Relaxed structures: P63/mmc C(0001) on Cmcm SnSe(010)

10 cells of C(0001) on 3 of SnSe(010), with [1-100] along [100]; the film is strained by +3.3% and +0.0% in the plane and +0.4% along its normal. The learned potential PET-MAD placed the film on the substrate, for up to three pairs of terminations. DFT then relaxed up to 6 Å on each side of the interface, with the rest of the substrate held and the rest of the film rigid, and the same atoms of each slab alone.

The interface (C80Se24Sn24), relaxed in r2SCAN+rVV10:
128
Lattice="0 4.2553 0 -12.6852 0 0 0 0 48" pbc="T T F"
Sn -11.764 4.089 6.731
Sn -7.536 4.089 6.731
Sn -3.308 4.089 6.731
Se -9.493 2.057 6.977
Se -5.265 2.057 6.977
Se -1.036 2.057 6.977
Se -11.612 4.179 9.431
Se -7.384 4.179 9.431
Se -3.156 4.179 9.431
Sn -9.666 1.94 9.679
Sn -5.438 1.94 9.679
Sn -1.209 1.94 9.679
Sn -11.628 2.128 12.668
Sn -7.4 2.128 12.668
Sn -3.171 2.128 12.668
Se -9.514 0 12.914
Se -5.285 0 12.914
Se -1.057 0 12.914
Se -11.628 2.128 15.373
Se -7.4 2.128 15.373
Se -3.171 2.128 15.373
Sn -9.514 0 15.62
Sn -5.285 0 15.62
Sn -1.057 0 15.62
Sn -11.628 0 18.536
Sn -7.4 0 18.536
Sn -3.171 0 18.536
Se -9.514 2.128 18.782
Se -5.285 2.128 18.782
Se -1.057 2.128 18.782
Se -11.628 0 21.242
Se -7.4 0 21.242
Se -3.171 0 21.242
Sn -9.514 2.128 21.488
Sn -5.285 2.128 21.488
Sn -1.057 2.128 21.488
Sn -7.264 2.489 24.432
Sn -11.493 2.485 24.459
Sn -3.036 2.486 24.457
Se -9.38 0.137 24.654
Se -5.152 0.139 24.662
Se -0.925 0.138 24.679
Se -7.255 2.266 27.133
Se -11.479 2.263 27.165
Se -3.026 2.263 27.165
Sn -9.356 0.334 27.337
Sn -5.148 0.335 27.348
Sn -0.903 0.335 27.368
C -12.178 0.895 30.82
C -9.642 0.896 30.832
C -7.105 0.894 30.815
C -4.567 0.895 30.827
C -2.033 0.895 30.823
C -10.91 1.602 30.824
C -8.373 1.603 30.825
C -5.836 1.603 30.82
C -3.3 1.602 30.826
C -0.763 1.601 30.819
C -10.912 3.023 30.822
C -8.375 3.023 30.823
C -5.836 3.024 30.817
C -3.299 3.023 30.825
C -0.763 3.022 30.817
C -12.18 3.73 30.819
C -9.644 3.728 30.831
C -7.106 3.728 30.814
C -4.566 3.728 30.826
C -2.031 3.729 30.821
C -10.882 0.263 34.209
C -8.345 0.263 34.21
C -5.808 0.263 34.21
C -3.271 0.263 34.212
C -0.734 0.263 34.21
C -12.151 0.97 34.21
C -9.613 0.969 34.209
C -7.076 0.969 34.21
C -4.54 0.969 34.211
C -2.002 0.97 34.211
C -12.152 2.391 34.211
C -9.615 2.39 34.209
C -7.079 2.391 34.211
C -4.541 2.391 34.211
C -2.004 2.391 34.211
C -10.884 3.097 34.21
C -8.347 3.097 34.21
C -5.81 3.097 34.211
C -3.273 3.097 34.212
C -0.736 3.097 34.211
C -12.155 0.793 37.584
C -9.618 0.793 37.584
C -7.081 0.793 37.584
C -4.544 0.793 37.584
C -2.007 0.793 37.584
C -10.887 1.497 37.583
C -8.35 1.497 37.583
C -5.813 1.497 37.583
C -3.276 1.497 37.583
C -0.739 1.497 37.583
C -10.887 2.92 37.584
C -8.35 2.92 37.584
C -5.813 2.92 37.584
C -3.276 2.92 37.584
C -0.739 2.92 37.584
C -12.155 3.625 37.583
C -9.618 3.625 37.583
C -7.081 3.625 37.583
C -4.544 3.625 37.583
C -2.007 3.625 37.583
C -10.902 0.149 41.117
C -8.364 0.149 41.117
C -5.827 0.149 41.117
C -3.29 0.149 41.117
C -0.753 0.149 41.117
C -12.17 0.854 41.117
C -9.633 0.854 41.117
C -7.096 0.854 41.117
C -4.559 0.854 41.117
C -2.022 0.854 41.117
C -12.17 2.277 41.117
C -9.633 2.277 41.117
C -7.096 2.277 41.117
C -4.559 2.277 41.117
C -2.022 2.277 41.117
C -10.902 2.982 41.117
C -8.365 2.982 41.117
C -5.827 2.982 41.117
C -3.29 2.982 41.117
C -0.753 2.982 41.117
